Relaxed surfaces of Ni3Sn2Sb (Cmcm)

Miller indices refer to the conventional cell with roughly a = 12.0 Å, b = 6.9 Å, c = 5.1 Å. A slab's termination, or an adsorbate's site, needn't be the most stable one. Unless it was free, the lattice is the bulk crystal's, which may come from another functional.

A (001) slab (24 Ni, 8 Sb and 16 Sn atoms), relaxed in r2SCAN:
48
Lattice="6.8198 0 0 0 11.8434 0 0 0 24.3733" pbc="T T F"
Sb 4.794 11.377 6.809
Sn 0.759 9.786 7.134
Sn 4.478 8.011 7.193
Ni 3.215 10.03 8.222
Ni 6.629 11.808 8.445
Ni 3.286 6.064 8.474
Ni 6.712 7.778 8.458
Sb 1.992 0.062 9.544
Ni 4.424 0.062 9.458
Sn 2.349 3.815 9.478
Sn 5.753 2.158 9.56
Sb 5.468 5.842 9.562
Sn 2.228 8.129 9.565
Ni 1.103 5.941 9.723
Sn 5.613 9.701 9.663
Ni 3.338 1.951 10.818
Ni 6.782 4.011 10.851
Ni 3.335 5.971 10.926
Ni 3.273 9.997 10.885
Ni 6.682 7.796 10.969
Ni 6.711 11.807 10.956
Sb 4.488 0.02 12.124
Sn 1.019 2.039 12.14
Sn 4.453 3.909 12.142
Sb 1.078 5.941 12.249
Sn 4.429 7.96 12.233
Sn 1.043 9.831 12.231
Ni 6.745 0.049 13.448
Ni 3.272 1.874 13.404
Ni 3.301 5.885 13.418
Ni 6.683 4.075 13.488
Ni 3.372 9.933 13.522
Ni 6.748 7.872 13.555
Ni 4.513 0.02 14.65
Sn 2.203 3.779 14.71
Sn 5.638 2.207 14.808
Sb 5.402 5.984 14.829
Sn 2.343 8.08 14.813
Sb 2.058 11.763 14.812
Ni 1.015 5.983 14.916
Sn 5.759 9.737 14.895
Ni 6.696 0.142 15.9
Ni 3.302 1.856 15.916
Ni 3.219 5.887 15.928
Ni 6.625 4.109 16.152
Sn 1.069 2.089 17.181
Sn 4.169 3.865 17.239
Sb 1.384 5.456 17.565

A (001) slab with H added as an adsorbate (1 H, 24 Ni, 8 Sb and 16 Sn atoms), relaxed in r2SCAN with the first 27 atoms held:
49
Lattice="6.8198 0 0 0 11.8434 0 0 0 24.3733" pbc="T T F"
Sb 4.794 11.377 5.559
Sn 4.478 8.011 5.943
Sn 0.759 9.786 5.884
Ni 3.215 10.03 6.972
Ni 3.286 6.064 7.224
Ni 6.712 7.778 7.208
Ni 6.629 11.808 7.195
Ni 4.424 0.062 8.208
Sn 2.349 3.815 8.228
Sb 1.992 0.062 8.294
Sn 5.753 2.158 8.31
Sb 5.468 5.842 8.312
Sn 2.228 8.129 8.315
Sn 5.613 9.701 8.413
Ni 1.103 5.941 8.473
Ni 3.338 1.951 9.568
Ni 6.782 4.011 9.601
Ni 3.273 9.997 9.635
Ni 3.335 5.971 9.676
Ni 6.682 7.796 9.719
Ni 6.711 11.807 9.706
Sb 4.488 0.02 10.874
Sn 1.019 2.039 10.89
Sn 4.453 3.909 10.892
Sb 1.078 5.941 10.999
Sn 4.429 7.96 10.983
Sn 1.043 9.831 10.981
Ni 6.7 0.053 12.174
Ni 3.28 1.844 12.16
Ni 6.708 4.095 12.215
Ni 3.302 5.882 12.17
Ni 6.771 7.836 12.297
Ni 3.362 9.96 12.275
Sn 5.646 2.19 13.427
Sn 2.218 3.771 13.45
Sn 5.761 9.721 13.529
Sb 1.999 11.799 13.541
Sb 5.408 5.955 13.577
Sn 2.35 8.071 13.551
Ni 4.464 11.819 13.619
Ni 1.015 5.969 13.702
Ni 6.629 0.143 14.688
Ni 3.336 1.878 14.685
Ni 3.226 5.882 14.684
Ni 6.637 4.037 14.866
H 5.028 0.204 15.119
Sn 1.096 2.061 15.93
Sn 4.21 3.879 15.975
Sb 1.37 5.421 16.298

A (001) slab with H added as an adsorbate (1 H, 24 Ni, 8 Sb and 16 Sn atoms), relaxed in r2SCAN with the first 27 atoms held:
49
Lattice="6.8198 0 0 0 11.8434 0 0 0 24.3733" pbc="T T F"
Sb 4.794 11.377 5.559
Sn 4.478 8.011 5.943
Sn 0.759 9.786 5.884
Ni 3.215 10.03 6.972
Ni 3.286 6.064 7.224
Ni 6.712 7.778 7.208
Ni 6.629 11.808 7.195
Ni 4.424 0.062 8.208
Sn 2.349 3.815 8.228
Sb 1.992 0.062 8.294
Sn 5.753 2.158 8.31
Sb 5.468 5.842 8.312
Sn 2.228 8.129 8.315
Sn 5.613 9.701 8.413
Ni 1.103 5.941 8.473
Ni 3.338 1.951 9.568
Ni 6.782 4.011 9.601
Ni 3.273 9.997 9.635
Ni 3.335 5.971 9.676
Ni 6.682 7.796 9.719
Ni 6.711 11.807 9.706
Sb 4.488 0.02 10.874
Sn 1.019 2.039 10.89
Sn 4.453 3.909 10.892
Sb 1.078 5.941 10.999
Sn 4.429 7.96 10.983
Sn 1.043 9.831 10.981
Ni 3.286 1.877 12.15
Ni 6.744 0.054 12.195
Ni 6.681 4.077 12.231
Ni 3.299 5.88 12.184
Ni 6.739 7.877 12.302
Ni 3.363 9.939 12.282
Ni 4.5 0.018 13.396
Sn 2.215 3.774 13.447
Sn 5.675 2.181 13.536
Sb 5.409 5.969 13.572
Sn 2.342 8.072 13.552
Sn 5.775 9.751 13.643
Sb 2.044 11.785 13.582
Ni 1.017 5.984 13.657
Ni 6.673 0.12 14.687
Ni 3.333 1.881 14.67
Ni 3.228 5.865 14.709
Ni 6.732 4.043 14.887
Sn 4.317 3.9 15.911
Sn 1.145 2.037 16.009
H 6.763 0.275 16.204
Sb 1.282 5.685 16.222
